Relaxed structures from a DFT study of C on Si's site next to a vacancy of Si in Si (Fd-3m)

They can include metastable forms, forms that only their symmetry keeps from distorting, and reference structures, such as a clean host or a free molecule. Many lattices were held, and may come from another functional. Learned potentials proposed many of the starting structures, and made any amorphous part.

A supercell with the defect (1 C and 214 Si atoms, charge +1, net moment 1 μB), relaxed in r2SCAN:
215
Lattice="16.3327 0 0 0 0 16.3327 0 -16.3327 0" pbc="T T T"
Si 0.683 -15.65 0.671
Si 6.116 -15.658 0.658
Si 11.582 -15.664 0.67
Si 14.301 -12.953 0.655
Si 3.401 -12.932 0.663
Si 8.851 -12.941 0.68
Si 0.675 -10.217 0.658
Si 6.122 -10.211 0.68
Si 11.57 -10.224 0.688
Si 3.392 -7.482 0.68
Si 8.837 -7.495 0.691
Si 14.281 -7.489 0.685
Si 0.668 -4.751 0.67
Si 6.109 -4.763 0.688
Si 11.55 -4.783 0.71
Si 8.844 -2.052 0.685
Si 3.38 -2.032 0.654
Si 14.287 -2.046 0.682
Si 4.769 -14.288 2.025
Si 10.219 -14.299 2.039
Si 15.656 -14.294 2.035
Si 2.045 -11.563 2.026
Si 7.49 -11.571 2.039
Si 12.936 -11.588 2.037
Si 10.208 -8.854 2.047
Si 4.762 -8.842 2.039
Si 15.655 -8.847 2.041
Si 2.034 -6.113 2.038
Si 7.479 -6.124 2.047
Si 4.744 -3.397 2.036
Si 15.649 -3.399 2.046
Si 2.039 -0.677 2.035
Si 7.485 -0.678 2.041
Si 12.934 -0.684 2.046
Si 12.928 -6.134 2.059
Si 10.198 -3.405 2.06
Si 8.869 -15.662 3.413
Si 14.296 -15.653 3.402
Si 3.41 -15.648 3.388
Si 0.685 -12.922 3.388
Si 6.131 -12.932 3.397
Si 11.579 -12.944 3.41
Si 3.4 -10.201 3.397
Si 8.85 -10.213 3.407
Si 14.296 -10.213 3.406
Si 0.671 -7.463 3.412
Si 6.119 -7.483 3.407
Si 11.566 -7.494 3.419
Si 3.388 -4.753 3.409
Si 8.838 -4.766 3.419
Si 14.29 -4.762 3.41
Si 0.68 -2.036 3.402
Si 6.119 -2.037 3.407
Si 11.571 -2.043 3.41
Si 2.057 -14.276 4.741
Si 7.502 -14.291 4.758
Si 12.943 -14.301 4.776
Si 4.772 -11.56 4.755
Si 10.217 -11.573 4.764
Si 15.661 -11.574 4.766
Si 2.041 -8.83 4.758
Si 7.488 -8.844 4.764
Si 12.932 -8.845 4.781
Si 4.76 -6.115 4.764
Si 10.207 -6.125 4.778
Si 15.653 -6.088 4.798
Si 2.032 -3.39 4.776
Si 7.487 -3.401 4.781
Si 12.933 -3.399 4.769
Si 4.759 -0.671 4.766
Si 10.245 -0.68 4.798
Si 15.659 -0.674 4.764
Si 0.7 -15.633 6.103
Si 6.138 -15.65 6.116
Si 3.413 -12.92 6.114
Si 8.865 -12.937 6.129
Si 14.301 -12.942 6.133
Si 0.683 -10.195 6.116
Si 6.13 -10.203 6.127
Si 11.577 -10.218 6.138
Si 3.396 -7.468 6.129
Si 8.846 -7.486 6.136
Si 14.295 -7.463 6.148
Si 6.114 -4.755 6.138
Si 11.577 -4.756 6.137
Si 3.391 -2.031 6.133
Si 8.87 -2.038 6.148
Si 14.295 -2.038 6.125
Si 11.631 -15.666 6.184
Si 0.666 -4.702 6.184
Si 4.785 -14.276 7.47
Si 10.232 -14.301 7.493
Si 15.688 -14.292 7.485
Si 7.502 -11.566 7.483
Si 12.944 -11.584 7.493
Si 2.056 -11.547 7.47
Si 4.767 -8.831 7.483
Si 10.216 -8.847 7.492
Si 15.653 -8.841 7.487
Si 2.032 -6.101 7.493
Si 7.486 -6.117 7.492
Si 12.932 -6.088 7.523
Si 4.749 -3.389 7.493
Si 10.245 -3.401 7.523
Si 7.491 -0.68 7.487
Si 2.04 -0.645 7.485
Si 15.655 -3.288 7.57
Si 13.045 -0.677 7.57
Si 8.855 -15.654 8.846
Si 3.422 -15.632 8.826
Si 0.701 -12.91 8.826
Si 6.138 -12.924 8.843
Si 3.409 -10.195 8.843
Si 14.296 -10.209 8.847
Si 0.679 -7.478 8.845
Si 6.123 -2.037 8.847
Si 11.632 -12.991 8.858
Si 8.868 -10.22 8.855
Si 6.113 -7.465 8.855
Si 11.577 -7.478 8.859
Si 8.854 -4.756 8.859
Si 3.341 -4.7 8.857
Si 14.31 -4.695 8.91
Si 11.639 -2.024 8.911
Si 14.565 -15.778 8.972
Si 0.555 -1.768 8.972
C 15.979 -0.353 9.881
Si 13.045 -14.376 10.204
Si 2.044 -14.289 10.173
Si 7.494 -14.294 10.205
Si 4.762 -11.571 10.198
Si 10.248 -11.604 10.203
Si 15.662 -11.57 10.2
Si 12.934 -8.852 10.211
Si 2.039 -8.839 10.205
Si 7.486 -8.847 10.205
Si 4.729 -6.084 10.203
Si 10.205 -6.127 10.212
Si 15.647 -6.123 10.211
Si 7.481 -3.399 10.211
Si 1.957 -3.287 10.204
Si 4.762 -0.671 10.2
Si 10.211 -0.686 10.212
Si 12.937 -3.398 10.333
Si 0.557 -15.776 11.295
Si 11.638 -15.717 11.548
Si 0.616 -4.694 11.548
Si 6.126 -15.651 11.564
Si 8.874 -12.953 11.561
Si 3.396 -12.937 11.56
Si 14.297 -12.931 11.563
Si 0.681 -10.207 11.564
Si 6.122 -10.211 11.565
Si 11.573 -10.216 11.57
Si 3.379 -7.459 11.561
Si 8.843 -7.49 11.58
Si 14.286 -7.486 11.574
Si 6.117 -4.76 11.57
Si 11.559 -4.774 11.619
Si 3.402 -2.035 11.563
Si 8.847 -2.047 11.574
Si 15.658 -14.374 12.815
Si 1.958 -0.675 12.815
Si 4.754 -14.295 12.918
Si 10.248 -14.327 12.925
Si 2.037 -11.578 12.918
Si 7.493 -11.586 12.926
Si 12.938 -11.573 12.925
Si 10.2 -8.864 12.932
Si 4.747 -8.839 12.926
Si 15.651 -8.85 12.927
Si 2.005 -6.084 12.925
Si 7.469 -6.132 12.932
Si 4.76 -3.395 12.925
Si 15.526 -3.397 12.922
Si 12.934 -0.802 12.928
Si 7.483 -0.682 12.926
Si 12.908 -6.162 12.953
Si 10.172 -3.425 12.953
Si 3.344 -15.66 14.227
Si 14.313 -15.715 14.222
Si 0.673 -12.988 14.227
Si 0.615 -2.02 14.22
Si 8.859 -15.664 14.281
Si 6.122 -12.94 14.284
Si 11.581 -12.943 14.281
Si 3.393 -10.211 14.284
Si 8.842 -10.223 14.293
Si 14.293 -10.214 14.289
Si 0.669 -7.474 14.28
Si 6.11 -7.49 14.294
Si 11.55 -7.514 14.311
Si 3.39 -4.751 14.281
Si 8.819 -4.782 14.311
Si 14.241 -4.773 14.302
Si 11.559 -2.091 14.303
Si 6.118 -2.04 14.289
Si 2.036 -14.296 15.628
Si 7.492 -14.297 15.643
Si 12.938 -14.327 15.614
Si 4.765 -11.568 15.644
Si 15.66 -11.602 15.613
Si 2.036 -8.841 15.643
Si 2.004 -3.394 15.612
Si 4.73 -0.673 15.612
Si 10.212 -11.583 15.651
Si 7.481 -8.852 15.652
Si 12.93 -8.864 15.661
Si 4.749 -6.12 15.651
Si 10.196 -6.136 15.665
Si 15.648 -6.125 15.654
Si 7.469 -3.403 15.661
Si 12.908 -3.424 15.691
Si 10.207 -0.684 15.655
Si 15.649 -0.684 15.65

A supercell with the defect (1 C and 62 Si atoms, charge +1, net moment 1 μB), relaxed in r2SCAN:
63
Lattice="10.8884 0 0 0 0 10.8885 0 -10.8885 0" pbc="T T T"
Si 6.005 -10.328 0.416
Si 0.728 -10.243 0.653
Si 3.403 -7.483 0.68
Si 8.831 -7.5 0.675
Si 0.658 -4.786 0.724
Si 6.088 -4.716 0.652
Si 8.85 -2.042 0.68
Si 4.771 -8.915 1.934
Si 7.417 -0.674 1.934
Si 10.218 -8.869 2.04
Si 7.462 -6.113 2.04
Si 2.029 -6.157 2.055
Si 4.71 -3.444 2.08
Si 10.176 -3.415 2.055
Si 1.998 -0.729 2.084
Si 3.431 -10.244 3.354
Si 8.814 -10.225 3.354
Si 0.671 -7.511 3.414
Si 6.107 -7.518 3.354
Si 3.36 -4.787 3.426
Si 8.822 -4.773 3.414
Si 0.657 -2.083 3.427
Si 6.087 -2.014 3.352
Si 7.497 -8.835 4.73
Si 2.044 -8.871 4.754
Si 4.775 -6.136 4.774
Si 10.206 -6.127 4.767
Si 2.028 -3.415 4.797
Si 7.461 -3.4 4.754
Si 4.769 -0.675 4.763
Si 10.196 -0.668 4.774
Si 6.144 -10.188 6.099
Si 3.408 -7.502 6.14
Si 8.85 -7.483 6.121
Si 3.403 -2.041 6.122
Si 8.83 -2.036 6.14
Si 0.728 -10.227 6.158
Si 0.67 -4.774 6.152
Si 6.106 -4.716 6.158
Si 4.801 -8.85 7.486
Si 10.24 -8.835 7.474
Si 2.043 -6.115 7.512
Si 7.497 -6.093 7.474
Si 10.216 -3.4 7.511
Si 7.483 -0.642 7.486
Si 4.77 -3.296 7.555
Si 2.148 -0.674 7.555
Si 8.87 -10.188 8.826
Si 6.145 -7.464 8.825
Si 0.728 -7.52 8.866
Si 3.432 -4.716 8.884
Si 8.813 -4.717 8.866
Si 0.729 -2.014 8.884
Si 3.666 -10.329 8.967
Si 6.005 -1.778 8.967
C 5.096 -0.348 9.876
Si 2.148 -8.916 10.202
Si 7.485 -8.847 10.17
Si 4.771 -6.128 10.201
Si 10.198 -6.134 10.197
Si 7.417 -3.296 10.202
Si 10.206 -0.674 10.202
Si 2.003 -3.443 10.261

A supercell with the defect (1 C and 62 Si atoms, charge +1, net moment 1 μB), relaxed in HSE06:
63
Lattice="10.8884 0 0 0 0 10.8885 0 -10.8885 0" pbc="T T T"
Si 6.009 -10.324 0.412
Si 0.728 -10.245 0.649
Si 6.087 -4.716 0.649
Si 3.403 -7.485 0.68
Si 8.831 -7.501 0.676
Si 0.653 -4.792 0.729
Si 8.848 -2.042 0.68
Si 4.774 -8.915 1.932
Si 7.417 -0.671 1.932
Si 10.22 -8.872 2.038
Si 7.461 -6.112 2.038
Si 2.028 -6.16 2.055
Si 4.711 -3.453 2.09
Si 10.173 -3.415 2.055
Si 1.991 -0.728 2.092
Si 3.435 -10.244 3.354
Si 8.813 -10.226 3.354
Si 0.669 -7.513 3.415
Si 6.107 -7.519 3.354
Si 3.354 -4.793 3.433
Si 8.82 -4.774 3.415
Si 0.652 -2.089 3.433
Si 6.087 -2.011 3.353
Si 7.499 -8.833 4.729
Si 2.045 -8.873 4.753
Si 4.775 -6.136 4.775
Si 10.206 -6.127 4.766
Si 2.027 -3.417 4.801
Si 7.459 -3.398 4.752
Si 4.77 -0.675 4.765
Si 10.196 -0.669 4.775
Si 6.145 -10.187 6.098
Si 3.407 -7.502 6.141
Si 8.849 -7.483 6.121
Si 3.402 -2.042 6.123
Si 8.83 -2.036 6.141
Si 0.728 -10.227 6.158
Si 0.667 -4.776 6.155
Si 6.105 -4.716 6.158
Si 4.804 -8.847 7.484
Si 10.243 -8.833 7.472
Si 2.045 -6.113 7.513
Si 7.499 -6.09 7.472
Si 10.218 -3.399 7.513
Si 7.485 -0.64 7.484
Si 4.773 -3.293 7.555
Si 2.151 -0.672 7.555
Si 8.872 -10.186 8.824
Si 6.147 -7.462 8.824
Si 0.728 -7.52 8.867
Si 3.436 -4.716 8.884
Si 8.812 -4.717 8.867
Si 0.729 -2.01 8.885
Si 3.67 -10.325 8.963
Si 6.008 -1.774 8.964
C 5.099 -0.345 9.873
Si 2.151 -8.916 10.199
Si 7.488 -8.845 10.167
Si 4.772 -6.129 10.201
Si 10.198 -6.135 10.197
Si 7.416 -3.294 10.2
Si 10.204 -0.673 10.201
Si 1.994 -3.451 10.258

A supercell with the defect (1 C and 62 Si atoms, charge +1, net moment 1 μB), relaxed in PBEsol:
63
Lattice="10.8884 0 0 0 0 10.8885 0 -10.8885 0" pbc="T T T"
Si 5.997 -10.336 0.406
Si 0.736 -10.251 0.655
Si 3.401 -7.482 0.68
Si 8.833 -7.499 0.68
Si 0.659 -4.786 0.723
Si 6.081 -4.708 0.654
Si 8.851 -2.043 0.68
Si 4.774 -8.918 1.928
Si 7.414 -0.67 1.928
Si 10.222 -8.875 2.04
Si 7.457 -6.11 2.04
Si 2.027 -6.158 2.056
Si 4.679 -3.424 2.062
Si 10.175 -3.417 2.057
Si 2.02 -0.762 2.064
Si 3.43 -10.249 3.345
Si 6.083 -2.015 3.344
Si 8.811 -10.229 3.352
Si 0.669 -7.513 3.416
Si 6.104 -7.521 3.351
Si 3.36 -4.787 3.427
Si 8.819 -4.774 3.416
Si 0.658 -2.083 3.427
Si 7.497 -8.835 4.729
Si 2.045 -8.876 4.751
Si 4.777 -6.136 4.774
Si 10.205 -6.127 4.768
Si 2.025 -3.419 4.8
Si 7.456 -3.398 4.751
Si 4.769 -0.675 4.761
Si 10.197 -0.667 4.774
Si 6.143 -10.19 6.1
Si 3.405 -7.501 6.14
Si 8.848 -7.484 6.122
Si 3.402 -2.042 6.12
Si 8.832 -2.039 6.14
Si 0.731 -10.23 6.16
Si 0.667 -4.776 6.156
Si 6.103 -4.713 6.159
Si 4.799 -8.849 7.485
Si 10.241 -8.835 7.473
Si 2.044 -6.113 7.517
Si 7.497 -6.091 7.473
Si 10.219 -3.4 7.517
Si 7.483 -0.643 7.486
Si 4.773 -3.29 7.557
Si 2.154 -0.671 7.558
Si 8.869 -10.189 8.827
Si 6.144 -7.464 8.826
Si 0.73 -7.523 8.87
Si 3.431 -4.709 8.888
Si 8.81 -4.714 8.87
Si 0.737 -2.014 8.889
Si 3.675 -10.337 8.975
Si 5.996 -1.77 8.976
C 5.104 -0.341 9.867
Si 2.153 -8.921 10.199
Si 7.487 -8.846 10.172
Si 4.77 -6.126 10.202
Si 10.199 -6.134 10.196
Si 7.412 -3.292 10.199
Si 10.207 -0.674 10.202
Si 2.022 -3.424 10.289

A supercell with the defect (1 C and 62 Si atoms, charge +1, net moment 1 μB), relaxed in RPBE:
63
Lattice="10.8884 0 0 0 0 10.8885 0 -10.8885 0" pbc="T T T"
Si 6 -10.332 0.416
Si 0.74 -10.257 0.656
Si 3.401 -7.483 0.681
Si 8.836 -7.496 0.677
Si 0.664 -4.781 0.723
Si 6.075 -4.704 0.655
Si 8.85 -2.043 0.681
Si 4.772 -8.919 1.933
Si 7.413 -0.672 1.933
Si 10.223 -8.877 2.039
Si 7.454 -6.108 2.038
Si 4.653 -3.404 2.039
Si 2.039 -0.786 2.044
Si 2.027 -6.158 2.057
Si 10.175 -3.417 2.058
Si 3.428 -10.257 3.341
Si 6.074 -2.017 3.339
Si 8.812 -10.229 3.352
Si 0.67 -7.514 3.415
Si 6.104 -7.52 3.351
Si 3.361 -4.78 3.42
Si 8.818 -4.774 3.415
Si 0.664 -2.082 3.422
Si 2.046 -8.878 4.749
Si 7.497 -8.835 4.729
Si 7.454 -3.396 4.748
Si 4.778 -6.131 4.769
Si 10.205 -6.127 4.768
Si 2.026 -3.418 4.799
Si 4.768 -0.676 4.762
Si 10.201 -0.666 4.77
Si 6.143 -10.189 6.098
Si 3.407 -7.498 6.137
Si 8.849 -7.484 6.122
Si 3.402 -2.042 6.122
Si 8.834 -2.037 6.136
Si 0.731 -10.229 6.16
Si 0.668 -4.775 6.156
Si 6.103 -4.712 6.158
Si 4.798 -8.849 7.485
Si 10.241 -8.835 7.474
Si 2.045 -6.111 7.519
Si 7.497 -6.09 7.473
Si 10.221 -3.398 7.518
Si 7.484 -0.645 7.486
Si 4.771 -3.294 7.558
Si 2.15 -0.673 7.559
Si 8.871 -10.189 8.827
Si 6.144 -7.463 8.826
Si 0.73 -7.521 8.869
Si 3.429 -4.705 8.896
Si 8.812 -4.714 8.869
Si 0.741 -2.017 8.897
Si 3.666 -10.333 8.973
Si 6.001 -1.778 8.972
C 5.091 -0.354 9.881
Si 2.149 -8.92 10.201
Si 7.487 -8.846 10.172
Si 4.77 -6.127 10.202
Si 10.203 -6.13 10.195
Si 7.413 -3.296 10.202
Si 10.207 -0.675 10.203
Si 2.042 -3.405 10.315
